Relaxed structures: Fm-3m Pt(111) on Pm-3n W(111)

7 cells of Pt(111) on 1 of W(111), with [12-3] along [10-1]; the film is strained by −3.2% and −3.2% in the plane and +4.5% along its normal. The learned potential PET-MAD placed the film on the substrate, for up to three pairs of terminations. DFT then relaxed up to 6 Å on each side of the interface, with the rest of the substrate held and the rest of the film rigid, and the same atoms of each slab alone.

The interface (Pt42W32), relaxed in r2SCAN+rVV10:
74
Lattice="7.1235 0 0 -3.5617 6.1691 0 0 0 38.4" pbc="T T F"
W 1.674 0.272 7.032
W 6.058 1.296 7.032
W 2.984 4.595 7.027
W 3.565 2.057 7.526
W 0.815 2.573 8.257
W -1.729 4.174 8.258
W 0.931 5.581 8.253
W 0.005 0 9.083
W 2.724 0.523 9.747
W 5.309 2.091 9.747
W 2.656 3.55 9.749
W 0.002 4.113 10.449
W 0.887 1.541 11.168
W -2.668 4.627 11.169
W 1.782 6.165 11.169
W 3.562 2.056 11.917
W -0.886 2.573 12.641
W 1.776 4.114 12.64
W -0.887 5.647 12.643
W -3.561 6.167 13.355
W 4.465 0.514 14.099
W 1.774 2.044 14.097
W 4.443 3.607 14.101
W -0.001 4.11 14.826
W -0.862 1.551 15.53
W 2.647 4.643 15.529
W -1.786 6.139 15.529
W 3.562 2.054 16.239
W 0.866 2.625 17.056
W -1.725 4.107 17.056
W 0.854 5.607 17.058
W 3.561 6.167 17.756
Pt 2.486 0.679 18.214
Pt 5.297 1.815 18.209
Pt 2.904 3.675 18.211
Pt -0.001 4.112 19.158
Pt 0.53 1.613 19.727
Pt -2.432 4.897 19.723
Pt 1.893 5.825 19.722
Pt 4.051 3.491 21.85
Pt 4.568 0.906 21.853
Pt 2.071 1.751 21.851
Pt -0.534 2.662 21.891
Pt 1.519 4.365 21.876
Pt -0.982 5.29 21.881
Pt 3.564 6.163 21.957
Pt 3.554 2.044 24.227
Pt 1.522 0.281 24.28
Pt 6.095 1.168 24.28
Pt 1.012 2.926 24.266
Pt -1.538 3.806 24.267
Pt 3.041 4.685 24.274
Pt 0.498 5.572 24.265
Pt 3.039 0.575 26.622
Pt 0.495 1.456 26.622
Pt 5.074 2.337 26.622
Pt 2.53 3.219 26.622
Pt -0.014 4.1 26.622
Pt -2.558 4.981 26.622
Pt 2.021 5.863 26.622
Pt 4.564 0.874 28.981
Pt 2.02 1.755 28.981
Pt -0.524 2.636 28.981
Pt 4.055 3.518 28.981
Pt 1.511 4.399 28.981
Pt -1.033 5.28 28.981
Pt 3.546 6.161 28.981
Pt 1.507 0.285 31.386
Pt 6.086 1.166 31.386
Pt 3.542 2.048 31.386
Pt 0.998 2.929 31.386
Pt -1.546 3.81 31.386
Pt 3.034 4.692 31.386
Pt 0.489 5.573 31.386

The strained slab of Fm-3m Pt(111) alone (Pt42), relaxed in r2SCAN+rVV10:
42
Lattice="7.1235 0 0 -3.5617 6.1691 0 0 0 25.6" pbc="T T F"
Pt 1.656 0.207 6.858
Pt 6.236 1.088 6.858
Pt 3.691 1.969 6.858
Pt 1.147 2.851 6.858
Pt -1.397 3.732 6.858
Pt 3.183 4.613 6.858
Pt 0.639 5.495 6.858
Pt 2.875 0.844 9.262
Pt 0.331 1.725 9.262
Pt 4.91 2.606 9.262
Pt 2.367 3.487 9.262
Pt -0.178 4.369 9.262
Pt -2.722 5.25 9.262
Pt 1.858 6.131 9.262
Pt 6.493 0.767 11.635
Pt 3.949 1.648 11.635
Pt 1.405 2.529 11.635
Pt -1.14 3.411 11.635
Pt 3.44 4.292 11.635
Pt 0.896 5.173 11.635
Pt -1.648 6.055 11.635
Pt 3.073 0.602 14.014
Pt 0.528 1.483 14.014
Pt 5.108 2.364 14.014
Pt 2.564 3.246 14.014
Pt 0.02 4.127 14.014
Pt -2.525 5.008 14.014
Pt 2.055 5.889 14.014
Pt 0.018 0.019 16.373
Pt 4.598 0.901 16.373
Pt 2.053 1.782 16.373
Pt -0.491 2.663 16.373
Pt 4.089 3.545 16.373
Pt 1.545 4.426 16.373
Pt -1 5.307 16.373
Pt 1.541 0.312 18.778
Pt 6.12 1.193 18.778
Pt 3.576 2.075 18.778
Pt 1.032 2.956 18.778
Pt -1.512 3.837 18.778
Pt 3.067 4.718 18.778
Pt 0.523 5.6 18.778

The interface (Pt42W32), relaxed in r2SCAN+rVV10:
74
Lattice="7.1235 0 0 -3.5617 6.1691 0 0 0 38.4" pbc="T T F"
W 0.003 4.116 6.987
W 1.695 0.169 7.568
W 6.131 1.372 7.572
W 2.876 4.621 7.567
W 3.566 2.055 8.15
W 0.84 2.572 8.852
W -1.748 4.155 8.856
W 0.917 5.606 8.85
W 0.004 0.001 9.676
W 2.7 0.521 10.352
W 5.322 2.075 10.355
W 2.663 3.571 10.354
W 0.002 4.113 11.08
W 5.346 0 11.79
W 0.89 1.537 11.789
W 4.45 4.628 11.79
W 3.562 2.055 12.519
W -0.883 2.559 13.248
W 1.789 4.122 13.248
W -0.901 5.655 13.251
W 0.002 0 14.021
W 4.435 0.553 14.72
W 1.831 2.054 14.723
W 4.432 3.56 14.722
W 0.003 4.111 15.329
W 1.801 0.006 16.154
W 6.221 1.553 16.156
W 2.671 4.61 16.152
W 3.565 2.057 17.19
W 0.98 2.724 17.455
W -1.685 3.96 17.457
W 0.717 5.654 17.457
Pt -3.556 6.162 18.191
Pt 4.646 0.9 19.562
Pt 2.033 1.699 19.556
Pt -0.513 2.603 19.584
Pt 4.029 3.565 19.562
Pt 1.573 4.416 19.583
Pt -1.041 5.316 19.585
Pt 1.511 0.286 21.898
Pt 6.122 1.148 21.894
Pt 3.066 4.708 21.9
Pt 3.567 2.046 21.954
Pt 1.022 2.921 21.963
Pt -1.529 3.815 21.965
Pt 0.52 5.575 21.965
Pt 3.043 0.584 24.314
Pt 0.5 1.461 24.295
Pt 5.08 2.347 24.314
Pt 2.536 3.231 24.315
Pt -0.008 4.109 24.318
Pt -2.555 4.995 24.297
Pt 2.032 5.875 24.298
Pt 7.105 0.003 26.661
Pt 4.561 0.884 26.661
Pt 2.017 1.766 26.661
Pt -0.527 2.647 26.661
Pt 4.052 3.528 26.661
Pt 1.508 4.41 26.661
Pt -1.036 5.291 26.661
Pt 1.507 0.302 29.02
Pt 6.086 1.183 29.02
Pt 3.542 2.065 29.02
Pt 0.998 2.946 29.02
Pt -1.546 3.827 29.02
Pt 3.033 4.709 29.02
Pt 0.489 5.59 29.02
Pt 3.029 0.595 31.425
Pt 0.485 1.476 31.425
Pt 5.065 2.357 31.425
Pt 2.52 3.239 31.425
Pt -0.024 4.12 31.425
Pt -2.568 5.001 31.425
Pt 2.012 5.883 31.425
